Relaxed structures: Fm-3m Ar(110) on Cmc21 K2S3(100)

4 cells of Ar(110) on 1 of K2S3(100), with [1-10] along [001]; the film is strained by +0.4% and −4.7% in the plane and +3.7% along its normal. The learned potential PET-MAD placed the film on the substrate, for up to three pairs of terminations. DFT then relaxed up to 6 Å on each side of the interface, with the rest of the substrate held and the rest of the film rigid, and the same atoms of each slab alone.

The interface (Ar40K20S30), relaxed in r2SCAN+rVV10:
90
Lattice="7.3464 0 0 0 9.8714 0 0 0 51.84" pbc="T T F"
S 6.411 2.922 6.705
S 2.736 6.957 6.703
K 1.833 4.072 8.053
K 5.508 5.798 8.054
S 5.129 2.711 8.307
S 1.448 7.155 8.3
K 0.076 0.631 8.543
K 3.741 9.236 8.556
S 6.176 3.322 10.016
S 2.492 6.549 10.017
S 2.518 1.7 10.273
S 6.189 8.175 10.269
K 3.693 4.239 11.943
K 0.023 5.631 11.944
K 5.321 1.024 11.985
S 1.316 2.064 11.952
S 4.992 7.804 11.951
K 1.644 8.848 11.988
S 2.488 1.582 13.62
S 6.161 8.29 13.62
S 6.161 3.354 13.929
S 2.488 6.518 13.929
K 7.337 0.734 15.592
S 4.983 2.903 15.592
K 1.631 3.902 15.592
K 5.304 5.969 15.592
S 1.31 6.968 15.592
K 3.664 9.138 15.592
S 6.161 3.354 17.256
S 2.488 6.518 17.256
S 2.488 1.582 17.565
S 6.161 8.29 17.565
K 5.321 1.032 19.216
S 1.315 2.047 19.24
S 4.987 7.821 19.239
K 1.648 8.837 19.216
K 3.686 4.228 19.26
K 0.013 5.641 19.26
S 2.542 1.67 20.908
S 6.212 8.194 20.909
S 6.196 3.348 21.186
S 2.521 6.52 21.186
K 0.092 0.652 22.676
K 3.764 9.207 22.68
S 5.144 2.723 22.897
S 1.469 7.137 22.899
K 1.845 4.054 23.156
K 5.521 5.806 23.164
S 6.425 2.971 24.499
S 2.75 6.881 24.501
Ar 3.259 1.006 25.908
Ar 6.911 8.774 25.946
Ar 4.311 4.834 27.481
Ar 0.643 4.872 27.485
Ar 6.137 1.635 28.569
Ar 2.476 8.084 28.558
Ar 2.441 2.232 29.333
Ar 6.117 7.457 29.352
Ar 0.565 4.83 31.21
Ar 4.237 4.86 31.205
Ar 0.616 9.78 31.359
Ar 4.284 9.797 31.361
Ar 2.422 2.38 33.192
Ar 6.096 2.38 33.192
Ar 2.422 7.316 33.192
Ar 6.096 7.316 33.192
Ar 0.586 4.848 35.09
Ar 4.259 4.848 35.09
Ar 0.586 9.784 35.09
Ar 4.259 9.784 35.09
Ar 2.422 2.38 36.989
Ar 6.096 2.38 36.989
Ar 2.422 7.316 36.989
Ar 6.096 7.316 36.989
Ar 0.586 4.848 38.887
Ar 4.259 4.848 38.887
Ar 0.586 9.784 38.887
Ar 4.259 9.784 38.887
Ar 2.406 2.392 40.973
Ar 6.079 2.392 40.973
Ar 2.406 7.328 40.973
Ar 6.079 7.328 40.973
Ar 0.567 4.83 42.954
Ar 4.24 4.83 42.954
Ar 0.567 9.766 42.954
Ar 4.24 9.766 42.954
Ar 2.393 2.374 44.96
Ar 6.066 2.374 44.96
Ar 2.393 7.31 44.96
Ar 6.066 7.31 44.96

The strained slab of Fm-3m Ar(110) alone (Ar40), relaxed in r2SCAN+rVV10:
40
Lattice="7.3464 0 0 0 9.8714 0 0 0 32" pbc="T T F"
Ar 0.558 0.491 7.019
Ar 4.239 0.501 7.012
Ar 0.588 4.221 7.008
Ar 4.26 4.216 7.012
Ar 2.409 7.301 7.955
Ar 6.076 7.292 7.953
Ar 2.432 2.365 9.676
Ar 6.109 2.361 9.669
Ar 0.588 5.444 10.606
Ar 4.268 5.445 10.602
Ar 0.613 9.184 10.599
Ar 4.286 9.182 10.604
Ar 2.478 2.388 13.224
Ar 6.151 2.388 13.224
Ar 2.478 7.323 13.224
Ar 6.151 7.323 13.224
Ar 0.641 4.856 15.122
Ar 4.314 4.856 15.122
Ar 0.641 9.791 15.122
Ar 4.314 9.791 15.122
Ar 2.478 2.388 17.02
Ar 6.151 2.388 17.02
Ar 2.478 7.323 17.02
Ar 6.151 7.323 17.02
Ar 0.641 4.856 18.918
Ar 4.314 4.856 18.918
Ar 0.641 9.791 18.918
Ar 4.314 9.791 18.918
Ar 2.462 2.4 21.004
Ar 6.135 2.4 21.004
Ar 2.462 7.336 21.004
Ar 6.135 7.336 21.004
Ar 0.623 4.838 22.985
Ar 4.296 4.838 22.985
Ar 0.623 9.773 22.985
Ar 4.296 9.773 22.985
Ar 2.448 2.382 24.991
Ar 6.121 2.382 24.991
Ar 2.448 7.318 24.991
Ar 6.121 7.318 24.991
